Relaxed structures: P42/nmc Zn3P2(101) on F-43m InP(111)A

1 cell of Zn3P2(101) on 8 of InP(111)A, with [010] along [10-1]; the film is strained by +4.1% and +4.1% in the plane and −2.2% along its normal. The learned potential PET-MAD placed the film on the substrate, for up to three pairs of terminations. DFT then relaxed up to 6 Å on each side of the interface, with the rest of the substrate held and the rest of the film rigid, and the same atoms of each slab alone.

The interface (56 In, 120 P and 96 Zn atoms), relaxed in r2SCAN+rVV10:
272
Lattice="8.3241 0 0 0 14.4177 0 0 0 61.44" pbc="T T F"
In 2.091 1.187 6.864
In 6.253 8.396 6.864
P 2.079 6.005 7.943
P 6.241 13.214 7.943
P 0.12 2.329 8.151
P 4.055 2.339 8.159
P 6.247 6.134 8.163
P 4.282 9.538 8.151
P 8.217 9.548 8.159
P 2.084 13.343 8.163
In 6.249 3.601 8.676
In 2.087 10.81 8.676
In 2.083 3.769 9.086
In 0.148 7.127 9.091
In 4.015 7.119 9.087
In 6.245 10.978 9.086
In 4.31 14.336 9.091
In 8.177 14.328 9.087
P 6.243 3.603 11.371
P 2.081 10.812 11.371
P 2.084 3.61 11.616
P 0.004 7.207 11.617
P 4.159 7.205 11.614
P 6.246 10.818 11.616
P 4.166 14.416 11.617
P 8.321 14.414 11.614
In 2.081 1.202 12.384
In 6.243 1.202 12.384
In 0 4.806 12.384
In 4.162 4.806 12.384
In 2.081 8.41 12.384
In 6.243 8.41 12.384
In 0 12.015 12.384
In 4.162 12.015 12.384
P 2.081 1.202 14.933
P 6.243 1.202 14.933
P 0 4.806 14.933
P 4.162 4.806 14.933
P 2.081 8.41 14.933
P 6.243 8.41 14.933
P 0 12.015 14.933
P 4.162 12.015 14.933
In 0 2.403 15.782
In 4.162 2.403 15.782
In 2.081 6.007 15.782
In 6.243 6.007 15.782
In 0 9.612 15.782
In 4.162 9.612 15.782
In 2.081 13.216 15.782
In 6.243 13.216 15.782
P 0 2.403 18.331
P 4.162 2.403 18.331
P 2.081 6.007 18.331
P 6.243 6.007 18.331
P 0 9.612 18.331
P 4.162 9.612 18.331
P 2.081 13.216 18.331
P 6.243 13.216 18.331
In 0 0 19.181
In 4.162 0 19.181
In 2.081 3.604 19.181
In 6.243 3.604 19.181
In 0 7.209 19.181
In 4.162 7.209 19.181
In 2.081 10.813 19.181
In 6.243 10.813 19.181
P 0 0 21.729
P 4.162 0 21.729
P 2.081 3.604 21.729
P 6.243 3.604 21.729
P 0 7.209 21.729
P 4.162 7.209 21.729
P 2.081 10.813 21.729
P 6.243 10.813 21.729
In 2.081 1.202 22.579
In 6.243 1.202 22.579
In 0 4.806 22.579
In 4.162 4.806 22.579
In 2.081 8.41 22.579
In 6.243 8.41 22.579
In 0 12.015 22.579
In 4.162 12.015 22.579
P 2.08 1.19 25.107
P 6.254 1.199 25.119
P 4.146 4.807 25.128
P 2.092 8.413 25.118
P 6.24 8.405 25.131
P 0.001 12.026 25.12
P 4.171 12.029 25.133
P 8.299 4.812 25.151
In 4.16 2.389 25.927
In 0.007 9.618 25.93
In 0.014 2.392 25.971
In 2.067 6.014 25.974
In 6.207 6.012 26.004
In 4.167 9.627 25.971
In 2.082 13.215 25.993
In 6.254 13.222 26.003
P 0.09 2.234 28.502
P 4.147 2.377 28.472
P 2.185 6.044 28.516
P 4.194 9.528 28.513
P 0.012 9.622 28.48
P 1.988 13.248 28.531
P 6.148 6.008 28.626
P 6.368 13.288 28.553
In 6.328 3.453 29.142
Zn 4.088 7.276 29.138
In 0.042 7.196 29.208
In 6.239 10.855 29.241
In 4.162 14.362 29.233
In 2.074 3.618 29.29
In 2.13 10.814 29.26
Zn 0.036 14.4 29.283
Zn 5.397 5.778 31.169
P 0.019 0.094 31.777
P 2.031 3.721 31.847
P 6.175 3.715 31.773
P 3.975 7.504 31.781
P 2.115 11.028 31.835
P 4.16 0.125 31.858
Zn 8.206 4.936 31.908
P 0.013 7.331 31.862
Zn 6.228 8.334 31.85
P 6.296 10.827 31.882
Zn 2.081 13.369 31.971
Zn 6.259 13.421 32.063
Zn 4.088 9.984 32.434
Zn 0.163 9.95 32.473
Zn 4.001 2.387 32.639
Zn 0.355 2.216 32.716
Zn 2.463 5.869 32.725
Zn 0.005 13.89 34.139
Zn 6.226 3.819 34.194
Zn 4.18 13.923 34.233
Zn 4.471 7.404 34.272
Zn 8.117 7.341 34.352
Zn 2.102 10.947 34.524
Zn 6.257 10.875 34.539
P 4.203 2.469 35.014
P 8.279 2.483 35.028
P 6.244 6.029 35.029
P 2.089 6.062 35.014
P 0.059 9.645 34.992
P 4.135 9.659 34.993
P 6.264 13.223 35.039
P 2.083 13.292 35.031
Zn 6.258 1.533 35.945
Zn 2.088 1.587 35.895
Zn 3.826 4.647 35.923
Zn 0.351 4.655 35.919
Zn 2.098 8.236 35.901
Zn 4.521 9.853 37.332
Zn 7.997 9.853 37.342
Zn 2.091 12.967 37.31
Zn 6.247 6.265 37.35
Zn 6.255 12.91 37.36
P 2.092 1.254 38.221
P 2.094 8.502 38.193
P 6.256 8.465 38.191
P 0.044 12.081 38.242
P 4.136 12.077 38.237
P 6.256 1.189 38.267
P 4.216 4.877 38.257
P 8.298 4.884 38.256
Zn 2.092 3.646 38.708
Zn 6.26 3.579 38.728
Zn 0.034 0.265 38.861
Zn 4.151 0.273 38.859
Zn 3.849 7.145 39.058
Zn 0.328 7.154 39.056
Zn 2.105 10.642 39.148
Zn 6.24 8.666 40.489
Zn 4.498 12.16 40.582
Zn 8.013 12.16 40.59
Zn 4.193 4.625 40.783
Zn 8.308 4.623 40.779
Zn 6.251 1.245 40.931
Zn 2.087 1.315 40.908
P 0.051 0.013 41.389
P 4.128 0.011 41.385
P 6.25 3.639 41.421
P 2.089 3.707 41.375
P 4.208 7.231 41.404
P 8.303 7.238 41.403
P 2.093 10.841 41.444
P 6.253 10.803 41.443
Zn 6.258 6.34 42.33
Zn 2.088 6.394 42.281
Zn 0.351 9.462 42.304
Zn 3.826 9.454 42.309
Zn 2.098 13.043 42.286
Zn 4.521 0.243 43.717
Zn 7.997 0.242 43.727
Zn 6.255 3.299 43.745
Zn 2.091 3.357 43.696
Zn 6.247 11.072 43.735
P 0.044 2.47 44.628
P 4.136 2.466 44.623
P 2.092 6.061 44.606
P 4.216 9.684 44.642
P 8.298 9.691 44.642
P 2.094 13.309 44.578
P 6.256 13.272 44.577
P 6.256 5.996 44.653
Zn 6.26 8.386 45.113
Zn 2.092 8.453 45.093
Zn 0.034 5.072 45.246
Zn 4.151 5.08 45.244
Zn 0.328 11.961 45.441
Zn 3.849 11.952 45.443
Zn 2.105 1.031 45.533
Zn 6.24 13.473 46.875
Zn 4.498 2.549 46.968
Zn 8.013 2.549 46.975
Zn 4.193 9.432 47.169
Zn 8.308 9.43 47.165
Zn 2.087 6.122 47.293
Zn 6.251 6.052 47.316
P 2.093 1.23 47.829
P 6.253 1.192 47.828
P 0.051 4.82 47.775
P 4.128 4.818 47.77
P 6.25 8.446 47.807
P 2.089 8.514 47.76
P 4.208 12.037 47.789
P 8.303 12.045 47.788
Zn 2.098 3.432 48.671
Zn 6.258 11.147 48.715
Zn 2.088 11.201 48.666
Zn 0.351 14.269 48.689
Zn 3.826 14.261 48.694
Zn 6.247 1.462 50.121
Zn 4.521 5.05 50.102
Zn 7.997 5.049 50.113
Zn 6.255 8.106 50.13
Zn 2.091 8.164 50.081
P 6.252 3.651 50.874
P 4.228 0.135 50.992
P 8.273 0.136 50.99
P 2.084 3.712 51.008
P 0.054 7.223 51
P 4.124 7.216 50.998
P 6.255 10.821 51.009
P 2.093 10.912 50.986
Zn 6.253 13.163 51.508
Zn 2.092 13.278 51.486
Zn 0.023 10.169 51.835
Zn 4.162 10.173 51.838
Zn 0.33 2.354 51.875
Zn 3.849 2.358 51.871
Zn 2.109 5.874 52.003
Zn 6.255 4.171 53.048
Zn 4.753 7.524 53.231
Zn 7.759 7.524 53.234
Zn 4.202 13.689 53.225
Zn 8.312 13.694 53.222
Zn 2.09 11.024 53.897
P 4.141 9.649 54.199
P 0.045 9.653 54.199
P 6.259 13.253 54.238
P 2.093 13.386 54.177
P 4.226 2.467 54.257
P 8.279 2.469 54.263
P 2.091 6.053 54.399
Zn 6.251 1.257 54.526
Zn 2.09 1.436 54.461
P 6.254 6.013 54.457
Zn 6.255 10.837 54.504
Zn 0.133 4.804 54.566
Zn 4.053 4.803 54.564
Zn 2.095 8.367 54.616

The strained slab of P42/nmc Zn3P2(101) alone (64 P and 96 Zn atoms), relaxed in r2SCAN+rVV10:
160
Lattice="8.3241 0 0 0 14.4177 0 0 0 38.4" pbc="T T F"
Zn 6.257 1.357 7.609
Zn 4.281 4.899 7.649
Zn 8.228 4.898 7.644
P 2.094 3.669 7.725
Zn 6.261 8.298 7.723
Zn 2.101 8.404 7.683
Zn 2.096 13.267 7.74
P 6.256 3.661 7.819
P 0.051 7.232 7.936
P 4.149 7.233 7.933
P 2.099 10.851 7.926
P 4.2 0.047 7.99
P 8.315 0.046 7.989
P 6.262 10.762 8.02
Zn 6.257 13.126 8.235
Zn 0.59 2.164 8.981
Zn 3.601 2.166 8.982
Zn 0.056 10.434 8.96
Zn 4.144 10.433 8.956
Zn 2.085 5.506 9.15
Zn 6.255 3.849 10.207
Zn 4.512 7.354 10.318
Zn 8.008 7.359 10.323
Zn 8.321 13.883 10.349
Zn 4.197 13.886 10.35
Zn 6.263 10.828 10.697
Zn 2.099 10.919 10.703
P 4.215 2.474 11.214
P 8.308 2.478 11.213
P 6.262 5.997 11.203
P 0.063 9.565 11.223
P 4.136 9.563 11.217
P 6.259 13.178 11.237
P 2.097 13.257 11.195
P 2.102 6.042 11.319
Zn 6.265 1.529 12.133
Zn 2.095 1.583 12.083
Zn 3.833 4.643 12.111
Zn 0.358 4.651 12.106
Zn 2.106 8.232 12.088
Zn 6.255 6.261 13.538
Zn 4.529 9.849 13.52
Zn 8.005 9.849 13.53
Zn 6.263 12.906 13.548
Zn 2.098 12.963 13.498
P 2.099 1.25 14.409
P 4.224 4.873 14.445
P 8.306 4.88 14.444
P 2.102 8.498 14.38
P 6.264 8.461 14.379
P 0.052 12.077 14.43
P 4.144 12.073 14.425
P 6.264 1.185 14.455
Zn 2.1 3.642 14.896
Zn 6.268 3.575 14.916
Zn 0.041 0.261 15.049
Zn 4.159 0.269 15.047
Zn 0.336 7.15 15.244
Zn 3.857 7.141 15.246
Zn 2.112 10.637 15.335
Zn 6.248 8.662 16.677
Zn 4.505 12.156 16.77
Zn 8.021 12.156 16.778
Zn 4.2 4.621 16.971
Zn 8.316 4.619 16.967
Zn 6.259 1.24 17.119
Zn 2.094 1.311 17.096
P 0.059 0.009 17.577
P 4.135 0.007 17.573
P 6.258 3.635 17.609
P 2.096 3.703 17.563
P 4.216 7.226 17.591
P 8.311 7.234 17.591
P 2.101 10.837 17.632
P 6.261 10.798 17.631
Zn 6.265 6.336 18.518
Zn 2.095 6.39 18.469
Zn 0.358 9.458 18.492
Zn 3.833 9.45 18.497
Zn 2.106 13.039 18.474
Zn 4.529 0.238 19.905
Zn 8.005 0.238 19.915
Zn 6.263 3.295 19.933
Zn 2.098 3.352 19.884
Zn 6.255 11.068 19.923
P 0.052 2.466 20.816
P 4.144 2.462 20.811
P 6.264 5.992 20.841
P 2.099 6.057 20.794
P 4.224 9.68 20.83
P 8.306 9.687 20.83
P 2.102 13.305 20.766
P 6.264 13.268 20.765
Zn 2.1 8.449 21.281
Zn 6.268 8.382 21.301
Zn 0.041 5.068 21.434
Zn 4.159 5.076 21.432
Zn 3.857 11.948 21.631
Zn 0.336 11.957 21.63
Zn 2.112 1.027 21.721
Zn 6.248 13.469 23.063
Zn 4.505 2.545 23.156
Zn 8.021 2.545 23.163
Zn 4.2 9.428 23.357
Zn 8.316 9.425 23.353
Zn 6.259 6.048 23.504
Zn 2.094 6.118 23.481
P 2.096 8.51 23.948
P 2.101 1.226 24.017
P 6.261 1.188 24.016
P 0.059 4.816 23.962
P 4.135 4.814 23.958
P 6.258 8.442 23.995
P 4.216 12.033 23.977
P 8.311 12.04 23.976
Zn 2.106 3.428 24.859
Zn 6.265 11.143 24.903
Zn 2.095 11.197 24.854
Zn 0.358 14.265 24.877
Zn 3.833 14.257 24.882
Zn 6.255 1.458 26.309
Zn 4.529 5.045 26.29
Zn 8.005 5.045 26.301
Zn 6.263 8.102 26.318
Zn 2.098 8.159 26.269
P 6.259 3.647 27.062
P 4.236 0.131 27.18
P 8.28 0.132 27.178
P 2.092 3.708 27.196
P 0.062 7.219 27.188
P 4.132 7.211 27.186
P 6.263 10.816 27.197
P 2.101 10.908 27.174
Zn 6.261 13.159 27.696
Zn 2.1 13.274 27.674
Zn 0.031 10.165 28.023
Zn 4.17 10.169 28.026
Zn 0.338 2.35 28.063
Zn 3.857 2.354 28.059
Zn 2.116 5.87 28.191
Zn 6.263 4.167 29.236
Zn 4.761 7.52 29.419
Zn 7.766 7.52 29.422
Zn 4.209 13.685 29.413
Zn 8.319 13.69 29.41
Zn 2.097 11.02 30.084
P 4.234 2.463 30.445
P 0.052 9.649 30.387
P 4.148 9.645 30.387
P 6.266 13.249 30.426
P 2.1 13.382 30.365
P 8.287 2.464 30.451
Zn 2.098 1.432 30.649
P 2.098 6.048 30.587
P 6.262 6.009 30.645
Zn 6.258 1.253 30.714
Zn 6.263 10.833 30.692
Zn 0.14 4.8 30.754
Zn 4.061 4.799 30.752
Zn 2.103 8.363 30.804

The interface (56 In, 120 P and 96 Zn atoms), relaxed in r2SCAN+rVV10:
272
Lattice="8.3241 0 0 0 14.4177 0 0 0 61.44" pbc="T T F"
In 2.091 1.187 6.839
In 6.253 8.396 6.839
P 2.079 6.005 7.918
P 6.241 13.214 7.918
P 0.12 2.329 8.126
P 4.055 2.339 8.134
P 6.247 6.134 8.138
P 4.282 9.538 8.126
P 8.217 9.548 8.134
P 2.084 13.343 8.138
In 6.249 3.601 8.651
In 2.087 10.81 8.651
In 2.083 3.769 9.061
In 0.148 7.127 9.066
In 4.015 7.119 9.062
In 6.245 10.978 9.061
In 4.31 14.336 9.066
In 8.177 14.328 9.062
P 6.243 3.603 11.345
P 2.081 10.812 11.345
P 2.084 3.61 11.59
P 0.004 7.207 11.591
P 4.159 7.205 11.589
P 6.246 10.818 11.59
P 4.166 14.416 11.591
P 8.321 14.414 11.589
In 2.081 1.202 12.359
In 6.243 1.202 12.359
In 0 4.806 12.359
In 4.162 4.806 12.359
In 2.081 8.41 12.359
In 6.243 8.41 12.359
In 0 12.015 12.359
In 4.162 12.015 12.359
P 2.081 1.202 14.908
P 6.243 1.202 14.908
P 0 4.806 14.908
P 4.162 4.806 14.908
P 2.081 8.41 14.908
P 6.243 8.41 14.908
P 0 12.015 14.908
P 4.162 12.015 14.908
In 0 2.403 15.757
In 4.162 2.403 15.757
In 2.081 6.007 15.757
In 6.243 6.007 15.757
In 0 9.612 15.757
In 4.162 9.612 15.757
In 2.081 13.216 15.757
In 6.243 13.216 15.757
P 0 2.403 18.306
P 4.162 2.403 18.306
P 2.081 6.007 18.306
P 6.243 6.007 18.306
P 0 9.612 18.306
P 4.162 9.612 18.306
P 2.081 13.216 18.306
P 6.243 13.216 18.306
In 0 0 19.156
In 4.162 0 19.156
In 2.081 3.604 19.156
In 6.243 3.604 19.156
In 0 7.209 19.156
In 4.162 7.209 19.156
In 2.081 10.813 19.156
In 6.243 10.813 19.156
P 0 0 21.704
P 4.162 0 21.704
P 2.081 3.604 21.704
P 6.243 3.604 21.704
P 0 7.209 21.704
P 4.162 7.209 21.704
P 2.081 10.813 21.704
P 6.243 10.813 21.704
In 2.081 1.202 22.554
In 6.243 1.202 22.554
In 0 4.806 22.554
In 4.162 4.806 22.554
In 2.081 8.41 22.554
In 6.243 8.41 22.554
In 0 12.015 22.554
In 4.162 12.015 22.554
P 2.063 1.203 25.099
P 6.241 1.198 25.099
P 4.157 4.812 25.095
P 8.318 4.805 25.123
P 2.081 8.417 25.1
P 6.229 8.429 25.095
P 4.151 12.011 25.111
P 8.315 12.031 25.097
In 4.154 2.4 25.902
In 2.083 6.017 25.949
In 6.23 6.029 25.932
In 8.319 9.626 25.914
In 8.311 2.394 25.976
In 4.152 9.613 25.993
In 2.075 13.219 25.958
In 6.228 13.214 25.961
P 4.151 2.39 28.458
P 2.197 6.081 28.509
P 6.107 6.119 28.484
P 4.145 9.525 28.538
P 8.316 9.651 28.471
P 1.984 13.297 28.5
P 6.315 13.277 28.504
P 8.298 2.307 28.552
In 6.218 3.689 29.131
In 8.321 7.19 29.067
Zn 8.304 14.375 29.119
In 2.067 3.644 29.174
Zn 4.145 7.242 29.253
In 2.1 10.874 29.251
In 6.199 10.854 29.261
In 4.158 14.374 29.268
Zn 7.361 1.661 31.621
P 4.196 7.356 31.741
P 4.117 0.085 31.85
Zn 1.806 1.102 31.779
P 2.075 3.413 31.816
P 6.303 3.632 31.793
Zn 0.091 4.789 31.81
P 0.046 7.19 31.806
Zn 2.091 8.346 31.816
Zn 6.303 8.346 31.81
P 2.086 10.808 31.842
P 8.287 14.029 31.766
P 6.207 10.822 31.851
Zn 4.284 2.417 32.588
Zn 5.997 13.113 32.605
Zn 4.167 9.849 32.653
Zn 2.457 12.981 32.692
Zn 8.309 10.408 32.786
Zn 4.155 6.574 33.904
Zn 8.297 0.169 34.126
Zn 1.799 3.757 34.198
Zn 6.587 3.82 34.202
Zn 0.011 6.939 34.206
P 4.18 2.456 34.945
P 8.322 2.383 34.98
P 2.106 6.001 35.02
P 6.222 6.04 35.023
P 8.318 9.583 35.036
P 4.155 9.717 35.028
P 2.026 13.26 35.046
P 6.268 13.254 35.025
Zn 4.159 12.047 35.464
Zn 8.306 11.987 35.559
Zn 2.124 8.768 35.686
Zn 6.188 8.758 35.677
Zn 2.407 1.098 35.845
Zn 5.928 1.09 35.846
Zn 4.184 4.586 35.936
Zn 8.319 2.611 37.278
Zn 1.768 6.104 37.379
Zn 6.577 6.104 37.371
Zn 2.063 12.985 37.568
Zn 6.272 12.988 37.572
Zn 0.006 9.607 37.719
Zn 4.166 9.677 37.696
P 2.058 1.182 38.191
P 6.287 1.175 38.192
P 0.008 4.747 38.232
P 4.172 4.785 38.233
P 2.13 8.375 38.178
P 6.207 8.373 38.173
P 0.005 12.001 38.21
P 4.168 12.07 38.163
Zn 0.013 0.284 39.118
Zn 4.167 0.338 39.069
Zn 2.43 3.406 39.092
Zn 5.905 3.399 39.097
Zn 4.177 6.987 39.074
Zn 0.002 5.017 40.524
Zn 1.752 8.605 40.516
Zn 6.6 8.605 40.506
Zn 0.01 11.661 40.533
Zn 4.17 11.719 40.484
P 4.171 0.005 41.395
P 2.053 3.636 41.43
P 6.296 3.629 41.431
P 0.011 7.217 41.365
P 4.173 7.254 41.366
P 2.123 10.832 41.416
P 6.216 10.829 41.411
P 0.011 14.358 41.441
Zn 0.015 2.33 41.902
Zn 4.171 2.398 41.882
Zn 2.113 13.434 42.035
Zn 6.23 13.442 42.032
Zn 2.407 5.905 42.23
Zn 5.928 5.897 42.232
Zn 4.184 9.393 42.321
Zn 8.319 7.418 43.663
Zn 1.768 10.912 43.764
Zn 6.577 10.911 43.756
Zn 2.063 3.374 43.953
Zn 6.272 3.377 43.957
Zn 4.166 0.066 44.081
Zn 0.006 14.414 44.104
P 4.168 2.459 44.548
P 0.005 2.39 44.595
P 2.058 5.989 44.576
P 6.287 5.982 44.577
P 0.008 9.554 44.617
P 4.172 9.592 44.618
P 2.13 13.182 44.563
P 6.207 13.18 44.559
Zn 0.013 5.091 45.504
Zn 4.167 5.145 45.455
Zn 2.43 8.214 45.477
Zn 5.905 8.206 45.482
Zn 4.177 11.794 45.46
Zn 0.01 2.051 46.919
Zn 4.17 2.108 46.869
Zn 0.002 9.824 46.909
Zn 1.752 13.412 46.901
Zn 6.6 13.412 46.891
P 2.123 1.222 47.802
P 6.216 1.218 47.797
P 0.011 4.747 47.826
P 4.171 4.812 47.78
P 2.053 8.443 47.815
P 6.296 8.436 47.816
P 0.011 12.024 47.75
P 4.173 12.061 47.752
Zn 0.015 7.138 48.287
Zn 4.171 7.205 48.267
Zn 2.113 3.823 48.42
Zn 6.23 3.831 48.418
Zn 2.407 10.712 48.615
Zn 5.928 10.704 48.617
Zn 4.184 14.2 48.707
Zn 8.319 12.225 50.048
Zn 1.768 1.301 50.149
Zn 6.577 1.301 50.141
Zn 2.063 8.181 50.339
Zn 6.272 8.184 50.343
Zn 0.007 4.805 50.449
Zn 4.165 4.851 50.445
P 4.167 7.252 50.807
P 2.042 10.803 50.941
P 6.299 10.8 50.943
P 0.005 14.369 50.923
P 4.163 0.004 51.017
P 6.189 3.549 50.974
P 2.144 3.551 50.975
P 0.005 7.178 51.001
Zn 0.011 9.898 51.927
Zn 4.168 10.062 51.889
Zn 2.416 13.032 51.9
Zn 5.916 13.036 51.9
Zn 4.178 2.195 51.972
Zn 4.173 6.777 53.045
Zn 0.002 0.36 53.147
Zn 1.457 3.998 53.206
Zn 6.878 3.999 53.205
Zn 0.007 6.569 53.277
P 4.172 9.68 54.215
P 2.031 13.211 54.242
P 6.309 13.207 54.24
P 4.165 2.38 54.346
P 2.219 6.061 54.282
P 6.123 6.061 54.289
P 0.01 9.583 54.254
P 0.004 2.384 54.386
Zn 2.114 8.561 54.368
Zn 6.228 8.567 54.371
Zn 0.009 11.947 54.419
Zn 4.169 12.084 54.402
Zn 2.202 1.14 54.5
Zn 6.13 1.138 54.499
Zn 4.172 4.665 54.645

The strained slab of P42/nmc Zn3P2(101) alone (64 P and 96 Zn atoms), relaxed in r2SCAN+rVV10:
160
Lattice="8.3241 0 0 0 14.4177 0 0 0 38.4" pbc="T T F"
Zn 0.002 12.165 7.525
Zn 1.971 1.291 7.705
Zn 6.368 1.29 7.696
P 4.167 0.028 7.787
Zn 0.003 4.775 7.762
Zn 4.163 4.881 7.773
Zn 2.055 8.281 7.832
Zn 6.274 8.281 7.833
P 0.006 0.039 7.861
P 2.128 3.637 7.932
P 6.2 3.636 7.927
P 0.003 7.166 7.948
P 4.165 7.261 7.943
P 1.962 10.79 7.901
P 6.367 10.789 7.902
Zn 4.163 10.207 8.874
Zn 4.178 2.044 9.041
Zn 2.697 12.855 8.969
Zn 5.631 12.854 8.97
Zn 0.002 10.081 9.158
Zn 0.002 0.247 10.228
Zn 4.164 6.87 10.249
Zn 1.746 3.812 10.271
Zn 6.593 3.814 10.265
Zn 0.008 6.754 10.263
P 0.004 2.425 11.177
P 6.213 6.036 11.245
P 4.166 9.683 11.175
P 2.036 13.278 11.215
P 6.296 13.275 11.215
P 4.166 2.458 11.261
P 2.119 6.035 11.252
P 0.006 9.577 11.389
Zn 0.005 11.979 11.724
Zn 2.135 8.638 11.831
Zn 6.199 8.643 11.829
Zn 4.166 12.031 11.783
Zn 2.401 1.12 12.052
Zn 5.922 1.112 12.054
Zn 4.178 4.608 12.144
Zn 8.313 2.633 13.486
Zn 1.762 6.127 13.586
Zn 6.571 6.127 13.579
Zn 2.057 13.007 13.775
Zn 6.266 13.01 13.78
Zn 0 9.629 13.927
Zn 4.16 9.699 13.904
P 2.052 1.204 14.399
P 6.281 1.197 14.4
P 0.002 4.769 14.439
P 4.166 4.808 14.44
P 2.124 8.398 14.385
P 6.201 8.395 14.381
P -0.001 12.023 14.418
P 4.162 12.092 14.371
Zn 0.007 0.307 15.326
Zn 4.16 0.36 15.277
Zn 2.424 3.429 15.3
Zn 5.899 3.421 15.305
Zn 4.171 7.01 15.282
Zn 8.32 5.039 16.732
Zn 1.746 8.627 16.723
Zn 6.594 8.627 16.713
Zn 0.004 11.683 16.741
Zn 4.163 11.741 16.692
P 4.165 0.027 17.602
P 2.047 3.658 17.638
P 6.29 3.651 17.638
P 0.005 7.239 17.573
P 4.167 7.276 17.574
P 2.117 10.855 17.624
P 6.209 10.851 17.619
P 0.005 14.38 17.649
Zn 0.009 2.353 18.109
Zn 4.165 2.42 18.09
Zn 2.107 13.456 18.242
Zn 6.224 13.464 18.24
Zn 2.401 5.927 18.438
Zn 5.922 5.919 18.439
Zn 4.178 9.415 18.529
Zn 8.313 7.44 19.871
Zn 1.762 10.934 19.972
Zn 6.571 10.934 19.964
Zn 2.057 3.396 20.161
Zn 6.266 3.399 20.165
Zn 0 0.018 20.312
Zn 4.16 0.088 20.289
P -0.001 2.412 20.803
P 4.162 2.481 20.756
P 2.052 6.011 20.784
P 6.281 6.004 20.785
P 0.002 9.576 20.825
P 4.166 9.615 20.825
P 2.124 13.204 20.771
P 6.201 13.202 20.766
Zn 0.007 5.114 21.711
Zn 4.16 5.168 21.662
Zn 2.424 8.236 21.685
Zn 5.899 8.228 21.69
Zn 4.171 11.816 21.667
Zn 0.004 2.073 23.126
Zn 4.163 2.13 23.077
Zn 8.32 9.846 23.117
Zn 1.746 13.434 23.109
Zn 6.594 13.434 23.099
P 2.117 1.244 24.009
P 6.209 1.24 24.004
P 0.005 4.769 24.034
P 4.165 4.834 23.988
P 2.047 8.465 24.023
P 6.29 8.458 24.023
P 0.005 12.046 23.958
P 4.167 12.083 23.959
Zn 0.009 7.16 24.495
Zn 4.165 7.227 24.475
Zn 2.107 3.845 24.628
Zn 6.224 3.854 24.625
Zn 2.401 10.734 24.823
Zn 5.922 10.726 24.825
Zn 4.178 14.222 24.914
Zn 6.571 1.323 26.349
Zn 8.313 12.247 26.256
Zn 1.762 1.323 26.357
Zn 2.057 8.203 26.546
Zn 6.266 8.206 26.55
Zn 0.001 4.827 26.657
Zn 4.158 4.873 26.652
P 4.161 7.274 27.015
P 2.036 10.825 27.148
P 8.323 14.391 27.13
P 4.157 0.026 27.225
P 2.138 3.573 27.183
P 6.183 3.571 27.182
P -0.001 7.2 27.209
P 6.293 10.822 27.15
Zn 0.004 9.921 28.134
Zn 4.161 10.084 28.097
Zn 2.41 13.054 28.108
Zn 5.91 13.058 28.107
Zn 4.172 2.217 28.18
Zn 4.167 6.799 29.253
Zn 8.32 0.382 29.355
Zn 1.451 4.02 29.414
Zn 6.872 4.021 29.412
Zn 0.001 6.591 29.485
P 4.166 9.702 30.423
P 2.025 13.233 30.45
P 6.303 13.229 30.447
P 2.213 6.083 30.49
P 6.116 6.083 30.497
P 0.004 9.605 30.461
P 4.159 2.402 30.553
P 8.322 2.406 30.594
Zn 2.108 8.583 30.575
Zn 6.222 8.589 30.578
Zn 0.003 11.969 30.627
Zn 4.163 12.106 30.609
Zn 2.196 1.162 30.708
Zn 6.124 1.16 30.706
Zn 4.166 4.687 30.852
